Relaxed structures from a DFT study of a Si dangling bond (backed by two Ge and one O) near the interface of HfO2/SiO2 on Si0.75Ge0.25(001) strained to Si

They can include metastable forms and reference structures, such as a clean host or a free molecule. Learned potentials proposed many of the starting structures, and made any amorphous part.

A reaction's end (ClGe22H4Hf33O130Si100, net moment 1 μB), relaxed in r2SCAN:
290
Lattice="10.8885 0 0 0 10.8885 0 1.0626 -0.3853 38.1647" pbc="T T T"
O 2.863 2.736 0.063
O 8.295 8.139 0.132
Si 4.024 3.884 0.207
Si 9.453 9.28 0.208
Si 1.567 1.776 0.296
Si 1.911 6.961 0.312
Si 3.995 9.283 0.268
Si 7.197 6.978 0.403
Si 7.552 1.875 0.459
Si 9.2 3.619 0.472
Ge 2.714 0.006 1.442
Si 5.72 2.866 1.549
Si 0.211 8.12 1.512
H 5.489 0.108 1.585
Si 8.488 0.07 1.634
Ge 8.306 5.391 1.746
Si 3.027 5.463 1.666
Ge 5.579 8.166 1.652
Ge 0.078 2.766 1.782
Si 4.625 1.014 2.489
Ge 1.605 4.129 3.043
Si 9.832 6.741 2.974
Si 1.499 9.502 2.968
Ge 7.057 9.56 2.988
Si 6.916 4.097 3.148
Si 4.321 6.776 3.109
Si 9.769 1.282 3.168
Ge 3.017 2.613 4.33
Si 5.635 0 4.394
Si 8.344 2.697 4.424
Ge 8.439 8.108 4.379
Si 2.909 8.184 4.363
Si 0.229 5.449 4.46
Si 5.637 5.455 4.528
Si 0.257 10.833 4.475
Si 1.606 1.348 5.802
Si 6.976 1.354 5.758
Si 4.249 4.056 5.772
Si 9.732 4.064 5.791
Si 1.574 6.832 5.758
Si 7.038 6.804 5.835
Si 4.279 9.529 5.773
Si 9.753 9.5 5.785
Ge 8.357 -0.018 7.142
Si 2.959 0.017 7.179
Si 0.213 2.705 7.167
Ge 5.614 2.705 7.157
Si 8.406 5.446 7.183
Ge 2.911 5.455 7.166
Ge 11.078 8.128 7.184
Si 5.657 8.177 7.172
Si 9.741 1.344 8.533
Si 4.295 1.348 8.59
Si 1.544 4.082 8.552
Ge 7.005 4.093 8.556
Si 4.323 6.794 8.55
Si 9.725 6.776 8.604
Ge 1.578 9.539 8.559
Si 7.009 9.516 8.568
Si 5.691 0.008 9.942
Si 11.039 -0.024 9.921
Si 2.95 2.77 9.908
Ge 8.362 2.672 9.963
Si 5.637 5.446 9.956
Si 11.096 5.425 9.957
Ge 2.969 8.147 9.969
Si 8.362 8.162 9.95
Si 1.554 1.374 11.141
Si 9.704 4.09 11.294
Si 1.563 6.781 11.337
Si 6.988 6.809 11.298
Si 4.376 9.54 11.298
Si 7.002 1.319 11.409
Si 4.31 4.091 11.366
Si 9.696 9.521 11.363
Ge 2.959 0.084 12.52
Ge 11.058 2.636 12.558
Si 2.977 5.51 12.715
Ge 8.335 5.453 12.704
Si 11.097 8.157 12.692
Si 8.336 -0.047 12.811
Si 5.661 2.709 12.773
Ge 5.684 8.17 12.76
Ge 1.562 4.051 13.898
Si 1.644 9.575 13.887
Si 4.286 1.31 14.089
Si 9.766 1.298 14.078
Si 9.743 6.827 14.089
Si 6.982 4.082 14.172
Si 4.234 6.891 14.196
Ge 7.033 9.502 14.362
Si 2.639 2.482 15.245
Si 10.918 5.191 15.246
Si 0.543 0.155 15.312
Si 8.708 2.949 15.334
Si 3.254 8.749 15.368
Si 5.053 10.396 15.414
Si 5.836 5.739 15.458
Si 8.251 7.812 15.637
O 1.568 1.353 15.755
O 9.816 4.08 15.812
O 7.063 6.727 15.899
H 0.799 5.802 16.35
O 3.063 3.287 16.589
O 8.167 2.178 16.671
O 11.182 10.223 16.716
H 5.293 -0.061 16.822
O 2.47 8.631 16.838
O 5.105 5.393 16.875
O 8.898 8.061 17.13
Si 1.27 9.344 17.694
Si 2.588 3.364 18.133
O 6.467 3.54 18.054
Si 7.851 2.704 18.17
O 1.062 3.957 18.24
O 10.025 5.891 18.164
Si 5.306 4.641 18.283
Si 9.782 7.481 18.371
O 11.216 8.229 18.392
O 9.22 3.451 18.662
O 2.679 1.886 18.753
O 3.819 4.207 18.803
Si 10.497 4.473 18.816
O 1.952 10.25 18.847
O 7.438 1.488 19.125
O 5.941 5.571 19.449
Si 2.055 0.743 19.693
O 8.996 7.726 19.796
O 11.441 1.265 20.051
O 6.652 10.065 20.147
Si 7.518 0.539 20.418
O 10.722 4.725 20.386
O 9.114 0.25 20.603
O 2.915 0.56 21.044
Si 6.378 5.187 20.964
Si 10.376 1.027 21.218
O 7.822 4.529 21.235
Si 9.19 7.988 21.389
Hf 5.986 8.797 21.481
O 5.274 4.156 21.594
O 6.375 6.66 21.667
O 10.361 8.952 21.741
O 7.063 1.208 21.808
O 3.24 5.754 21.821
Hf 9.706 4.46 21.992
O 4.132 8.228 22.029
O 10.018 2.413 22.059
O 9.316 6.578 22.244
O 7.85 8.569 22.217
O 2.844 3.136 22.324
Si 3.878 4.362 22.349
O 1.535 7.691 22.313
O 11.029 0.277 22.501
Si 3.001 7.183 22.526
O 5.377 10.278 22.741
Hf 3.139 1.03 22.952
O 11.281 4.811 23.304
Hf 0.681 9.231 23.285
Hf 7.573 6.638 23.493
O 2.572 9.95 23.453
Hf 6.567 0.848 23.699
O 4.893 1.959 23.745
O 1.578 1.811 23.892
O 3.828 4.599 24.007
O 6.458 5.01 23.974
Hf 10.423 1.537 24.12
O 8.848 4.863 24.11
O 8.396 1.981 24.165
O 3.337 7.208 24.202
O 5.867 7.619 24.189
Hf 1.834 3.826 24.331
Hf 4.424 9.195 24.29
O 11.449 7.828 24.821
Hf 10.418 6.032 24.891
O 8.718 7.455 24.945
O 10.622 10.599 24.895
Hf 5.027 5.925 25.137
O 6.207 10.147 25.057
O 3.704 0.336 25.215
Hf 7.489 3.607 25.168
O 10.988 3.072 25.416
O 1.368 5.48 25.623
O 6.57 1.672 25.707
Hf 4.531 2.2 25.88
O 2.705 3.01 26.056
O 5.575 4.013 26.085
Hf 2.142 7.317 26.167
O 3.703 8.772 26.19
O 6.684 6.277 26.476
O 3.747 6.025 26.661
O 8.586 9.772 26.681
O 9.778 5.998 26.764
Hf 6.801 -0.246 26.923
Hf 8.284 7.59 26.942
Hf 10.506 10.418 26.949
O 1.443 0.774 27.006
O 1.27 9.121 27.027
O 7.984 3.762 27.059
Hf 3.006 10.473 27.065
O 9.911 1.452 27.19
Hf 0.927 2.715 27.315
O 4.68 0.888 27.51
O 6.482 8.816 27.725
Hf 6.497 4.921 28.045
O 1.928 6.902 28.225
O 9.963 7.953 28.171
O 7.254 1.135 28.352
O 10.379 3.917 28.353
Hf 8.864 2.501 28.53
O 2.23 3.794 28.472
O 4.892 3.67 28.606
Hf 3.367 5.474 28.644
O 8.011 6.179 28.698
Hf 9.945 5.86 28.904
O 5.211 6.39 29.004
O 2.764 9.716 29.026
O 10.608 10.337 29.033
Hf 0.823 8.516 29.135
Hf 5.583 1.883 29.36
O 0.915 1.87 29.496
O 7.286 3.478 29.554
Hf 5.747 8.329 29.559
O 5.395 10.484 29.82
O 3.716 1.507 30.051
O 11.054 6.947 30.269
O 9.271 1.896 30.425
Hf 2.346 2.973 30.35
O 2.893 5.122 30.53
O 7.365 8.202 30.534
Hf 10.888 0.499 30.738
Hf 3.594 10.359 30.684
O 9.52 4.688 30.869
O 0.912 9.37 31.043
O 4.393 8.475 31.069
O 5.833 2.521 31.387
Hf 7.912 3.261 31.544
O 1.935 0.862 31.753
O 1.035 3.702 31.788
Si 10.56 4.523 32.085
Si 7.693 8.411 32.103
O 3.48 3.387 32.22
O 7.054 4.945 32.221
Hf 11.148 7.884 32.301
O 9.865 0.101 32.425
O 2.376 7.228 32.429
O 9.156 7.853 32.364
O 7.446 9.961 32.468
Hf 2.497 5.198 32.602
Si 4.813 2.613 32.661
O 7.788 1.717 32.765
O 11.218 5.827 32.761
O 6.484 7.6 32.923
O 3.192 9.846 32.874
O 4.248 1.127 33.034
Si 8.391 0.26 33.068
Si 2.734 0.488 33.145
O 4.7 5.955 33.098
O 9.73 3.611 33.181
Si 6.351 5.947 33.243
Hf 4.027 7.961 33.16
O 5.419 3.343 33.988
O 11.174 8.729 34.096
O 1.9 0.805 34.453
O 2.392 5.164 34.563
O 8.251 0.095 34.692
O 7.156 5.836 34.66
Si 9.961 3.468 34.842
O 3.366 7.561 34.999
O 11.484 2.916 35.178
O 8.768 2.549 35.379
O 9.628 4.946 35.387
O 9.216 7.491 35.4
O 3.469 2.56 35.465
Si 5.094 2.83 35.519
Si 10.724 8.139 35.522
Si 1.93 1.998 35.559
Si 8.463 6.071 35.607
Si 2.377 6.399 35.604
Si 7.802 1.276 35.698
O 6.197 1.625 35.669
O 11.766 6.955 35.874
Cl 5.947 9.459 36.651
O 5.394 3.837 36.77
O 10.802 9.204 36.779
O 1.811 1.323 37.026
O 2.734 5.78 37.075
O 7.869 5.959 37.117
O 8.179 0.828 37.192
H 10.798 3.716 37.348
O 4.003 7.748 38

A reaction's end (ClGe22H4Hf33O130Si100, net moment 1 μB), relaxed in r2SCAN:
290
Lattice="10.8885 0 0 0 10.8885 0 1.0626 -0.3853 38.1647" pbc="T T T"
O 2.832 2.736 0.134
Si 4.032 3.842 0.204
O 8.289 8.114 0.196
Si 9.464 9.239 0.202
Si 1.576 1.72 0.306
Si 1.978 7.018 0.258
Si 4.061 9.344 0.277
Si 7.182 6.952 0.397
Si 7.503 1.777 0.461
Si 9.139 3.552 0.478
Ge 2.805 0.014 1.542
Si 0.241 8.11 1.505
Si 8.5 0.029 1.642
Si 5.67 2.746 1.596
Si 3.05 5.482 1.637
Ge 8.289 5.356 1.743
Ge 5.564 8.143 1.659
Ge 0.051 2.722 1.774
Si 4.281 1.344 2.916
Ge 1.543 4.183 2.986
Si 9.797 6.762 2.951
Si 1.5 9.495 2.978
Ge 7.003 9.588 2.965
Si 6.897 4.057 3.134
Si 4.31 6.769 3.121
Si 9.747 1.267 3.182
Si 5.595 0.017 4.381
Ge 2.922 2.706 4.36
Si 8.328 2.688 4.439
Si 0.181 5.474 4.442
Ge 8.391 8.133 4.357
Si 2.892 8.173 4.382
Si 5.633 5.437 4.522
Si 0.24 10.817 4.481
Si 1.573 1.342 5.805
Si 6.958 1.339 5.759
Si 4.243 4.073 5.79
Si 9.716 4.068 5.787
Si 1.547 6.822 5.758
Si 7.024 6.802 5.823
Si 4.268 9.523 5.772
Si 9.726 9.492 5.781
Si 2.95 0.017 7.176
Ge 8.338 -0.026 7.152
Ge 5.596 2.689 7.163
Si 11.084 2.707 7.17
Si 8.392 5.448 7.182
Ge 2.889 5.451 7.175
Ge 11.052 8.119 7.186
Si 5.643 8.169 7.173
Si 9.72 1.345 8.532
Ge 6.983 4.095 8.549
Si 4.302 6.794 8.549
Ge 1.554 9.542 8.549
Si 4.274 1.343 8.598
Si 1.525 4.078 8.561
Si 9.704 6.773 8.61
Si 6.99 9.507 8.573
Si 5.674 0.003 9.949
Si 11.02 -0.023 9.926
Si 2.931 2.768 9.918
Ge 8.343 2.675 9.967
Si 5.616 5.444 9.961
Si 11.078 5.422 9.965
Ge 2.947 8.15 9.969
Si 8.343 8.157 9.96
Si 1.536 1.37 11.146
Si 9.684 4.089 11.3
Si 1.545 6.782 11.337
Si 6.969 6.803 11.304
Si 4.357 9.535 11.3
Si 6.984 1.318 11.411
Si 4.293 4.088 11.372
Si 9.678 9.519 11.366
Ge 2.941 0.08 12.531
Ge 11.04 2.632 12.569
Ge 8.314 5.446 12.721
Si 2.959 5.511 12.72
Si 11.08 8.155 12.697
Si 8.319 -0.05 12.815
Si 5.646 2.708 12.782
Ge 5.666 8.166 12.77
Ge 1.545 4.051 13.899
Si 1.626 9.569 13.892
Si 4.27 1.308 14.094
Si 9.749 1.292 14.083
Si 9.729 6.824 14.093
Si 6.963 4.074 14.189
Si 4.216 6.89 14.202
Ge 7.018 9.499 14.367
Si 0.527 0.149 15.323
Si 2.623 2.486 15.255
Si 10.905 5.189 15.257
Si 8.693 2.936 15.352
Si 3.237 8.748 15.379
Si 5.039 10.397 15.422
Si 5.815 5.736 15.476
Si 8.242 7.808 15.65
O 1.55 1.354 15.743
O 9.802 4.075 15.799
O 7.05 6.726 15.884
H 0.792 5.8 16.354
O 3.047 3.293 16.588
O 8.17 2.156 16.682
O 11.172 10.217 16.719
H 5.286 -0.059 16.827
O 2.454 8.629 16.839
O 5.081 5.411 16.887
O 8.891 8.053 17.131
Si 1.258 9.343 17.711
O 6.477 3.562 17.999
Si 2.581 3.36 18.145
Si 7.844 2.706 18.181
O 1.058 3.961 18.239
O 10.019 5.885 18.154
Si 5.308 4.643 18.293
Si 9.771 7.471 18.385
O 11.206 8.22 18.387
O 2.672 1.874 18.737
O 9.221 3.447 18.65
O 3.824 4.193 18.801
Si 10.493 4.473 18.832
O 1.946 10.253 18.847
O 7.394 1.512 19.141
O 5.95 5.563 19.451
Si 2.056 0.744 19.708
O 8.983 7.722 19.795
O 11.445 1.273 20.052
O 6.653 10.065 20.143
Si 7.512 0.541 20.425
O 10.72 4.733 20.39
O 9.116 0.273 20.566
O 2.925 0.559 21.042
Si 6.391 5.19 20.976
Si 10.372 1.035 21.218
O 7.832 4.52 21.217
Si 9.189 7.993 21.394
Hf 5.987 8.805 21.498
O 5.281 4.161 21.592
O 6.397 6.667 21.661
O 10.373 8.951 21.711
O 7.072 1.201 21.817
O 3.241 5.75 21.811
Hf 9.707 4.463 22.015
O 4.131 8.22 21.975
O 10.018 2.421 22.052
O 9.312 6.581 22.237
O 7.862 8.585 22.224
O 2.857 3.131 22.318
O 1.54 7.692 22.295
Si 3.883 4.364 22.351
O 11.013 0.275 22.495
Si 3.007 7.186 22.509
O 5.367 10.286 22.745
Hf 3.151 1.029 22.966
O 11.29 4.814 23.3
Hf 0.683 9.227 23.277
O 2.572 9.945 23.44
Hf 7.583 6.654 23.509
Hf 6.574 0.847 23.715
O 4.902 1.964 23.745
O 1.58 1.808 23.882
O 3.832 4.607 24.003
O 6.469 5.021 23.965
Hf 10.426 1.536 24.132
O 8.857 4.864 24.102
O 8.402 1.984 24.16
O 3.349 7.22 24.182
O 5.872 7.633 24.175
Hf 1.839 3.826 24.336
Hf 4.422 9.205 24.302
O 11.454 7.822 24.806
Hf 10.424 6.027 24.908
O 10.625 10.592 24.88
O 8.729 7.452 24.959
Hf 5.036 5.929 25.136
O 6.211 10.148 25.059
O 3.707 0.334 25.198
Hf 7.487 3.608 25.17
O 10.997 3.079 25.411
O 1.383 5.48 25.618
O 6.575 1.676 25.703
Hf 4.537 2.2 25.886
O 2.713 3.008 26.051
O 5.574 4.014 26.07
Hf 2.151 7.318 26.163
O 3.709 8.775 26.188
O 6.695 6.269 26.473
O 3.76 6.032 26.653
O 8.59 9.76 26.686
O 9.793 5.991 26.776
Hf 6.8 -0.267 26.938
Hf 10.508 10.425 26.941
O 1.449 0.777 26.991
Hf 8.29 7.582 26.965
O 1.27 9.121 27.011
O 7.984 3.762 27.053
Hf 3.006 10.471 27.072
O 9.909 1.459 27.158
Hf 0.938 2.718 27.33
O 4.68 0.881 27.497
O 6.478 8.8 27.724
Hf 6.502 4.921 28.06
O 1.947 6.91 28.206
O 9.962 7.934 28.19
O 7.259 1.13 28.337
O 10.377 3.916 28.358
Hf 8.864 2.496 28.515
O 2.239 3.804 28.468
O 4.902 3.667 28.604
Hf 3.38 5.482 28.646
O 8.023 6.16 28.707
Hf 9.96 5.854 28.931
O 5.225 6.397 29.016
O 2.787 9.698 29.018
O 10.609 10.341 28.998
Hf 0.829 8.515 29.122
Hf 5.588 1.864 29.361
O 0.917 1.886 29.459
O 7.296 3.47 29.553
Hf 5.773 8.343 29.593
O 5.406 10.494 29.792
O 3.714 1.508 30.041
O 11.114 6.931 30.259
O 9.267 1.875 30.408
Hf 2.347 2.985 30.362
O 7.461 8.251 30.445
O 2.888 5.14 30.52
Hf 10.896 0.509 30.713
Hf 3.602 10.357 30.688
O 9.538 4.675 30.912
O 0.909 9.397 30.998
O 4.474 8.531 31.141
O 5.869 2.436 31.388
Hf 7.935 3.227 31.544
O 1.881 0.952 31.722
O 1.069 3.72 31.803
Si 7.811 8.394 32.023
Si 10.597 4.531 32.122
O 3.552 3.438 32.176
O 7.019 4.854 32.244
O 9.271 7.84 32.287
Hf 11.266 7.895 32.297
O 2.411 7.26 32.434
O 7.588 9.945 32.399
O 9.962 0.155 32.456
Si 4.815 2.571 32.633
Hf 2.568 5.272 32.602
O 7.844 1.706 32.801
O 11.249 5.841 32.783
O 6.639 7.523 32.789
O 2.992 9.837 32.76
O 4.177 1.105 32.963
Si 8.469 0.246 33.062
Si 2.658 0.485 33.099
O 9.777 3.605 33.226
O 4.729 6.029 33.157
Si 6.38 5.95 33.212
Hf 4.108 8.091 33.302
O 5.416 3.256 33.991
O 11.195 8.687 34.129
O 1.867 0.803 34.44
O 2.354 5.073 34.573
O 8.328 0.061 34.69
O 7.155 5.812 34.653
Cl 5.367 9.595 34.706
Si 9.973 3.442 34.875
O 3.221 7.513 35.007
O 11.488 2.894 35.266
O 8.799 2.504 35.444
O 9.606 4.908 35.444
O 9.188 7.473 35.419
O 3.485 2.491 35.517
Si 5.109 2.757 35.513
Si 10.713 8.077 35.52
Si 1.935 1.957 35.57
Si 8.445 6.046 35.599
Si 2.303 6.324 35.585
Si 7.829 1.218 35.687
O 6.229 1.581 35.708
O 11.686 6.848 35.928
O 5.404 3.769 36.782
O 10.8 9.152 36.789
O 1.832 1.252 37.044
O 2.75 5.782 37.081
O 7.837 5.959 37.121
O 8.151 0.724 37.2
H 5.839 9.569 37.306
H 10.729 3.64 37.354
O 4.028 7.848 37.96

A reaction's end (ClGe22H4Hf33O130Si100, net moment 1 μB), relaxed in r2SCAN:
290
Lattice="10.8885 0 0 0 10.8885 0 1.0626 -0.3853 38.1647" pbc="T T T"
O 2.849 2.765 0.098
Si 4.06 3.857 0.231
O 8.31 8.138 0.158
Si 9.489 9.262 0.21
Si 1.583 1.767 0.321
Si 2.064 7.041 0.286
Si 7.183 7 0.413
Si 7.524 1.793 0.484
Si 9.151 3.575 0.487
Ge 2.855 0.038 1.513
Si 0.292 8.134 1.477
Si 8.528 0.04 1.645
Si 5.7 2.765 1.605
Ge 8.306 5.391 1.744
Si 3.09 5.488 1.66
Ge 5.58 8.152 1.715
Ge 0.066 2.76 1.789
Si 4.331 1.347 2.921
Si 9.844 6.782 2.945
Ge 1.577 4.195 3.011
Si 1.565 9.497 2.958
Ge 7.041 9.595 2.984
Si 6.934 4.072 3.144
Si 9.78 1.277 3.185
Si 4.347 6.761 3.157
Si 5.639 0.025 4.385
Ge 2.957 2.704 4.351
Si 8.362 2.694 4.441
Si 0.216 5.494 4.442
Ge 8.446 8.139 4.358
Si 2.929 8.175 4.388
Si 5.673 5.431 4.547
Si 0.293 10.824 4.459
Si 1.611 1.347 5.805
Si 6.992 1.353 5.77
Si 4.275 4.066 5.802
Si 9.75 4.081 5.787
Si 1.577 6.837 5.771
Si 7.067 6.812 5.827
Si 4.305 9.531 5.776
Si 9.777 9.507 5.782
Ge 8.38 -0.014 7.143
Si 2.984 0.024 7.175
Si 0.23 2.715 7.162
Ge 5.629 2.691 7.169
Ge 2.921 5.457 7.168
Si 8.428 5.455 7.183
Ge 0.2 8.131 7.19
Si 5.68 8.178 7.17
Si 9.756 1.355 8.533
Si 4.335 6.8 8.549
Si 4.307 1.347 8.605
Si 1.559 4.085 8.558
Ge 7.015 4.104 8.553
Si 9.739 6.782 8.613
Si 7.03 9.518 8.569
Ge 1.59 9.552 8.557
Si 5.709 0.006 9.946
Si 11.054 -0.013 9.922
Si 2.963 2.775 9.914
Ge 8.376 2.683 9.959
Si 11.111 5.428 9.961
Si 5.647 5.452 9.956
Ge 2.982 8.155 9.965
Si 8.376 8.166 9.957
Si 1.567 1.38 11.148
Si 9.716 4.096 11.299
Si 1.578 6.788 11.337
Si 6.999 6.812 11.302
Si 4.39 9.542 11.301
Si 7.017 1.325 11.407
Si 4.324 4.097 11.369
Si 9.711 9.527 11.364
Ge 2.973 0.088 12.522
Ge 11.069 2.641 12.562
Si 2.99 5.516 12.717
Ge 8.346 5.456 12.708
Si 11.111 8.162 12.693
Si 8.35 -0.042 12.812
Si 5.675 2.713 12.774
Ge 5.695 8.172 12.764
Ge 1.575 4.056 13.9
Si 1.658 9.578 13.889
Si 4.3 1.314 14.091
Si 9.778 1.302 14.082
Si 9.757 6.831 14.092
Si 6.995 4.084 14.177
Si 4.247 6.895 14.2
Ge 7.045 9.507 14.364
Si 2.651 2.486 15.247
Si 10.93 5.194 15.25
Si 0.556 0.158 15.313
Si 8.721 2.95 15.339
Si 3.267 8.753 15.372
Si 5.065 10.401 15.418
Si 5.848 5.742 15.462
Si 8.264 7.816 15.639
O 1.581 1.355 15.755
O 9.829 4.083 15.815
O 7.075 6.731 15.9
H 0.811 5.804 16.355
O 3.074 3.288 16.593
O 8.184 2.176 16.677
O 11.194 10.226 16.718
H 5.304 -0.053 16.824
O 2.481 8.633 16.841
O 5.116 5.4 16.88
O 8.909 8.061 17.134
Si 1.28 9.346 17.696
O 6.483 3.545 18.048
Si 2.6 3.365 18.138
Si 7.863 2.705 18.173
O 1.075 3.961 18.247
O 10.037 5.893 18.17
Si 5.319 4.643 18.286
Si 9.792 7.482 18.375
O 11.226 8.232 18.395
O 9.233 3.451 18.667
O 2.689 1.887 18.758
O 3.834 4.206 18.806
Si 10.509 4.474 18.823
O 1.963 10.252 18.851
O 7.443 1.495 19.134
O 5.952 5.568 19.455
Si 2.066 0.744 19.698
O 9.006 7.726 19.801
O 0.563 1.266 20.056
O 6.661 10.065 20.15
Si 7.527 0.54 20.422
O 10.732 4.724 20.393
O 9.123 0.251 20.605
O 2.924 0.558 21.049
Si 6.386 5.183 20.972
Si 10.386 1.026 21.223
O 7.83 4.525 21.243
Si 9.196 7.984 21.395
Hf 5.994 8.795 21.483
O 5.281 4.152 21.6
O 6.381 6.656 21.674
O 7.071 1.206 21.814
O 3.248 5.75 21.828
O 10.366 8.949 21.75
Hf 9.714 4.457 21.998
O 4.142 8.224 22.04
O 10.026 2.41 22.065
O 9.321 6.574 22.249
O 7.856 8.566 22.221
O 2.85 3.133 22.331
O 1.544 7.689 22.317
Si 3.885 4.358 22.357
O 11.039 0.274 22.504
Si 3.009 7.179 22.533
O 5.387 10.272 22.745
Hf 3.144 1.027 22.959
O 11.288 4.808 23.312
Hf 0.689 9.227 23.291
Hf 7.578 6.632 23.5
O 2.58 9.946 23.457
Hf 6.574 0.844 23.704
O 4.9 1.953 23.75
O 1.585 1.808 23.899
O 3.835 4.594 24.014
O 6.465 5.004 23.984
Hf 10.429 1.533 24.125
O 8.855 4.858 24.116
O 8.403 1.977 24.171
O 3.342 7.202 24.209
O 5.875 7.612 24.201
Hf 1.841 3.822 24.339
Hf 4.433 9.189 24.294
O 11.456 7.822 24.825
Hf 10.423 6.027 24.9
O 10.628 10.595 24.899
O 8.723 7.448 24.953
Hf 5.034 5.919 25.147
O 6.212 10.143 25.061
O 3.709 0.333 25.221
Hf 7.497 3.602 25.178
O 10.993 3.068 25.422
O 1.374 5.475 25.631
O 6.576 1.667 25.712
Hf 4.537 2.194 25.886
O 2.711 3.004 26.062
O 5.581 4.007 26.094
Hf 2.149 7.312 26.174
O 3.709 8.768 26.195
O 6.691 6.27 26.487
O 3.753 6.019 26.669
O 8.593 9.765 26.687
O 9.782 5.99 26.773
Hf 6.809 -0.251 26.927
Hf 8.29 7.583 26.95
O 1.447 0.769 27.011
O 1.274 9.115 27.032
Hf 10.512 10.414 26.953
O 7.988 3.754 27.07
Hf 3.012 10.469 27.069
O 9.915 1.447 27.196
Hf 0.931 2.709 27.321
O 4.685 0.883 27.515
O 6.486 8.812 27.729
Hf 6.502 4.913 28.057
O 1.935 6.897 28.232
O 9.967 7.942 28.181
O 7.259 1.128 28.358
O 10.382 3.91 28.363
Hf 8.869 2.492 28.541
O 2.235 3.785 28.478
O 4.898 3.664 28.618
Hf 3.372 5.466 28.653
O 8.016 6.169 28.71
Hf 9.949 5.851 28.913
O 5.214 6.386 29.013
O 2.767 9.713 29.03
O 10.612 10.329 29.036
Hf 0.828 8.509 29.139
Hf 5.589 1.874 29.37
O 0.914 1.864 29.502
O 7.292 3.468 29.566
Hf 5.749 8.327 29.561
O 5.397 10.483 29.827
O 3.718 1.504 30.056
O 11.059 6.938 30.276
O 9.271 1.881 30.436
Hf 2.345 2.966 30.36
O 2.889 5.111 30.536
O 7.367 8.194 30.534
Hf 10.891 0.488 30.744
Hf 3.591 10.36 30.689
O 9.527 4.67 30.891
O 0.916 9.361 31.046
O 4.394 8.475 31.069
O 5.844 2.499 31.401
Hf 7.92 3.246 31.557
O 1.933 0.862 31.756
O 1.043 3.69 31.809
Si 10.567 4.509 32.109
Si 7.696 8.404 32.102
O 3.494 3.381 32.221
O 7.06 4.932 32.233
Hf 11.154 7.87 32.301
O 9.872 0.083 32.432
O 2.381 7.216 32.42
O 9.16 7.849 32.369
O 7.448 9.954 32.464
Hf 2.51 5.188 32.613
Si 4.82 2.599 32.672
O 7.805 1.707 32.79
O 11.224 5.818 32.777
O 6.486 7.593 32.923
O 3.173 9.84 32.87
O 4.244 1.116 33.04
Si 8.399 0.243 33.076
O 4.702 5.946 33.09
Hf 4.029 7.963 33.148
Si 2.726 0.485 33.154
O 9.738 3.599 33.209
Si 6.351 5.939 33.245
O 5.425 3.326 34.001
O 11.198 8.697 34.105
O 1.887 0.828 34.453
O 2.395 5.129 34.577
O 8.26 0.057 34.699
O 7.152 5.838 34.666
Si 9.969 3.449 34.869
O 3.374 7.521 34.971
O 11.5 2.93 35.204
O 8.808 2.494 35.419
O 9.603 4.917 35.422
O 9.233 7.47 35.405
O 3.483 2.555 35.489
Si 5.111 2.804 35.532
Si 10.745 8.109 35.528
Si 1.941 2.002 35.581
Si 8.457 6.063 35.618
Si 2.395 6.375 35.602
Si 7.815 1.237 35.708
O 6.221 1.604 35.663
O 11.783 6.921 35.893
Cl 4.11 10.187 36.201
O 5.436 3.795 36.793
O 10.818 9.182 36.778
O 1.8 1.355 37.06
O 2.834 5.831 37.076
O 7.848 5.992 37.125
O 8.135 0.755 37.211
H 10.733 3.634 37.346
H 6.318 9.262 37.549
Si 4.89 9.263 37.922
O 4.21 7.792 37.972
